Relaxed structures from a DFT study of CuCl2 (C2/m)

They can include metastable forms and reference structures, such as a clean host or a free molecule. Learned potentials proposed many of the starting structures, and made any amorphous part.

A crystal (2 Cl and 1 Cu atoms), relaxed in rev-vdW-DF2:
3
Lattice="3.501 -1.6452 -0.1061 3.501 1.6452 -0.1061 -3.5931 0 5.7283" pbc="T T T"
Cu 0 0 0
Cl 4.315 0 1.242
Cl -0.906 0 4.274

A crystal (2 Cl and 1 Cu atoms, net moment 1 μB), relaxed in rev-vdW-DF2:
3
Lattice="3.4568 -1.6631 0.0357 3.4568 1.6631 0.0357 -3.3165 0 5.7008" pbc="T T T"
Cu 0 0 0
Cl 4.219 0 1.412
Cl -0.622 0 4.36
